Relaxed structures: P-3m1 CaCd2As2(10-11) on I4/mmm Ca4P2O(101)

1 cell of CaCd2As2(10-11) on 1 of Ca4P2O(101), with [1-210] along [010]; the film is strained by +1.9% and −3.4% in the plane and +0.8% along its normal. The learned potential PET-MAD placed the film on the substrate, for up to three pairs of terminations. DFT then relaxed up to 6 Å on each side of the interface, with the rest of the substrate held and the rest of the film rigid, and the same atoms of each slab alone.

The interface (14 As, 27 Ca, 14 Cd, 5 O and 10 P atoms), relaxed in r2SCAN+rVV10:
70
Lattice="4.4829 0 0 -2.2415 7.8317 0 0 0 57.6" pbc="T T F"
Ca 2.23 1.046 7.267
P 2.242 3.622 7.811
Ca 0.001 5.394 7.854
P 2.23 7.646 8.57
Ca -0.002 2.58 9.648
Ca 2.242 5.111 10.2
O 0 5.163 10.176
Ca 0.002 7.52 10.926
P 2.24 2.47 11.834
Ca 0 4.491 12.348
P 2.241 6.446 12.932
Ca 0 1.358 13.752
O 0 3.849 14.496
Ca 2.241 3.849 14.496
Ca 0 6.341 15.24
P 2.241 1.252 16.059
Ca 0 3.208 16.644
P 2.241 5.163 17.228
Ca 0 0.075 18.047
O 0 2.566 18.791
Ca 2.241 2.566 18.791
Ca 0 5.058 19.535
P 0 7.801 20.355
Ca 0 1.924 20.939
P 2.241 3.88 21.523
Ca 2.243 6.66 22.347
O 0.002 1.297 23.108
Ca 2.244 1.256 23.085
Ca 0 3.764 23.706
P 0.003 6.526 24.534
Ca 0.004 0.828 25.355
P 2.246 2.629 25.67
Ca 2.242 5.436 26.174
O 2.247 7.385 27.294
Ca 0.005 7.767 27.307
Cd 2.258 3.173 28.273
As 0.013 4.823 28.848
Ca 2.25 6.828 29.556
As 2.25 1.061 29.936
Cd 0.01 2.42 30.499
Cd 0.013 5.2 31.662
As 2.256 6.525 32.492
Ca 2.253 0.759 32.872
As 0.009 2.804 33.177
Cd 2.251 4.119 33.877
Cd 2.253 6.945 35.177
As 2.253 0.445 35.871
Ca 0.011 2.482 36.221
As 2.252 4.517 36.574
Cd 0.01 5.848 37.265
Cd 2.252 0.842 38.565
As 0.011 2.174 39.259
Ca 2.252 4.211 39.609
As 0.01 6.247 39.962
Cd 2.251 7.577 40.652
Cd 0.011 2.571 41.952
As 2.253 3.903 42.647
Ca 0.011 5.94 42.997
As 0.01 0.144 43.349
Cd 2.251 1.474 44.04
Cd 2.252 4.3 45.34
As 0.01 5.632 45.988
Ca 2.251 7.669 46.39
As 2.252 1.875 46.715
Cd 0.01 3.228 47.466
Cd 0.013 6.106 48.62
As 2.252 7.38 49.484
Ca 2.251 1.52 49.665
As 0.012 3.512 50.168
Cd 2.255 4.906 50.367

The slab of I4/mmm Ca4P2O(101) alone (20 Ca, 5 O and 10 P atoms), relaxed in r2SCAN+rVV10:
35
Lattice="4.4829 0 0 -2.2415 7.8317 0 0 0 33.6" pbc="T T F"
Ca 2.23 1.046 6.742
P 2.242 3.622 7.287
Ca 0.001 5.394 7.33
P 2.23 7.646 8.046
Ca -0.002 2.58 9.123
Ca 2.242 5.111 9.675
O 0 5.163 9.652
Ca 0.002 7.52 10.402
P 2.24 2.47 11.31
Ca 0 4.491 11.824
P 2.241 6.446 12.408
Ca 0 1.358 13.227
O 0 3.849 13.972
Ca 2.241 3.849 13.972
Ca 0 6.341 14.716
P 2.241 1.252 15.535
Ca 0 3.208 16.119
P 2.241 5.163 16.703
Ca 0 0.075 17.523
O 0 2.566 18.267
Ca 2.241 2.566 18.267
Ca 0 5.058 19.011
P 0 7.801 19.83
Ca 0 1.924 20.415
P 2.241 3.88 20.999
Ca 2.243 6.675 21.815
O 0.001 1.24 22.561
Ca 2.242 1.275 22.572
Ca 0 3.763 23.223
P 0.001 6.535 24.105
Ca 0.001 0.855 24.819
P 2.241 2.648 25.16
Ca 2.243 5.469 25.634
Ca 2.242 0.152 26.846
O 2.242 7.427 26.772

The strained slab of P-3m1 CaCd2As2(10-11) alone (14 As, 7 Ca and 14 Cd atoms), relaxed in r2SCAN+rVV10:
35
Lattice="4.4829 0 0 -2.2415 7.8317 0 0 0 34.56" pbc="T T F"
Cd 2.26 3.507 6.529
As 0.018 4.912 6.709
Ca 2.258 6.884 7.233
As 2.257 1.026 7.372
Cd 0.016 2.29 8.255
Cd 0.018 5.176 9.423
As 2.261 6.54 10.17
Ca 2.259 0.738 10.499
As 0.015 2.765 10.889
Cd 2.258 4.11 11.548
Cd 2.259 6.936 12.848
As 2.259 0.436 13.543
Ca 0.018 2.473 13.893
As 2.259 4.508 14.245
Cd 0.016 5.839 14.936
Cd 2.259 0.833 16.236
As 0.018 2.165 16.93
Ca 2.259 4.202 17.28
As 0.017 6.237 17.633
Cd 2.258 7.568 18.323
Cd 0.018 2.562 19.623
As 2.259 3.894 20.318
Ca 0.018 5.931 20.668
As 0.017 0.135 21.02
Cd 2.258 1.465 21.711
Cd 2.259 4.291 23.011
As 0.017 5.623 23.659
Ca 2.258 7.66 24.062
As 2.259 1.866 24.386
Cd 0.017 3.219 25.137
Cd 0.02 6.097 26.292
As 2.258 7.371 27.155
Ca 2.257 1.511 27.336
As 0.019 3.503 27.839
Cd 2.262 4.897 28.038

The interface (14 As, 27 Ca, 14 Cd, 5 O and 10 P atoms), relaxed in r2SCAN+rVV10:
70
Lattice="4.4829 0 0 -2.2415 7.8317 0 0 0 57.6" pbc="T T F"
Ca 2.236 6.265 7.086
O -0.006 6.832 7.186
Ca 2.235 0.966 8.304
P 2.241 3.794 8.789
Ca -0.001 5.582 9.14
P 2.236 7.744 9.85
Ca 0.001 2.685 10.717
O 0 5.188 11.392
Ca 2.241 5.179 11.393
Ca 0 7.624 12.124
P 2.241 2.535 12.943
Ca 0 4.491 13.527
P 2.241 6.446 14.111
Ca 0 1.358 14.931
O 0 3.849 15.675
Ca 2.241 3.849 15.675
Ca 0 6.341 16.419
P 2.241 1.252 17.238
Ca 0 3.208 17.822
P 2.241 5.163 18.407
Ca 0 0.075 19.226
O 0 2.566 19.97
Ca 2.241 2.566 19.97
Ca 0 5.058 20.714
P 0 7.801 21.534
Ca 0 1.924 22.118
P 2.241 3.93 22.66
Ca 2.242 6.714 23.533
Ca 2.241 1.293 24.249
O 0 1.229 24.263
Ca 0 3.809 24.862
P 0.002 6.587 25.885
Ca 0 0.946 26.568
P 2.24 2.751 26.639
Ca 2.244 5.309 27.395
Cd 0.001 7.118 28.559
As 0.001 0.456 29.43
Ca 2.239 2.525 29.549
As -0.006 4.617 29.8
Cd 2.237 5.832 30.787
Cd -0.001 0.881 32.077
As 2.241 2.268 32.658
Ca -0.004 4.271 32.971
As 2.236 6.266 33.426
Cd -0.005 7.64 34.057
Cd 2.238 2.634 35.357
As -0.004 3.966 36.051
Ca 2.237 6.003 36.401
As 2.237 0.207 36.754
Cd -0.005 1.537 37.444
Cd -0.004 4.363 38.744
As 2.238 5.695 39.439
Ca -0.004 7.732 39.789
As -0.004 1.936 40.141
Cd 2.236 3.266 40.832
Cd 2.238 6.092 42.132
As -0.004 7.424 42.826
Ca -0.004 1.63 43.176
As 2.237 3.665 43.529
Cd -0.005 4.995 44.219
Cd -0.004 7.821 45.519
As -0.005 1.321 46.168
Ca 2.237 3.358 46.57
As -0.005 5.396 46.895
Cd 2.237 6.749 47.646
Cd -0.002 1.796 48.8
As 2.237 3.07 49.664
Ca -0.006 5.041 49.844
As 2.239 7.033 50.348
Cd 2.24 0.595 50.547

The slab of I4/mmm Ca4P2O(101) alone (20 Ca, 5 O and 10 P atoms), relaxed in r2SCAN+rVV10:
35
Lattice="4.4829 0 0 -2.2415 7.8317 0 0 0 33.6" pbc="T T F"
Ca 2.236 6.265 6.745
O -0.006 6.832 6.846
Ca 2.235 0.966 7.963
P 2.241 3.794 8.449
Ca -0.001 5.582 8.799
P 2.236 7.744 9.509
Ca 0.001 2.685 10.376
O 0 5.188 11.052
Ca 2.241 5.179 11.052
Ca 0 7.624 11.783
P 2.241 2.535 12.602
Ca 0 4.491 13.187
P 2.241 6.446 13.771
Ca 0 1.358 14.59
O 0 3.849 15.334
Ca 2.241 3.849 15.334
Ca 0 6.341 16.078
P 2.241 1.252 16.898
Ca 0 3.208 17.482
P 2.241 5.163 18.066
Ca 0 0.075 18.886
O 0 2.566 19.63
Ca 2.241 2.566 19.63
Ca 0 5.058 20.374
P 0 7.801 21.193
Ca 0 1.924 21.777
P 2.238 3.944 22.291
Ca 2.242 6.721 23.195
Ca 2.241 1.294 23.931
O -0.001 1.261 23.955
Ca -0.002 3.822 24.473
P -0.006 6.598 25.554
Ca 0.003 1.028 26.271
P 2.242 2.797 26.31
Ca 2.237 5.371 26.855
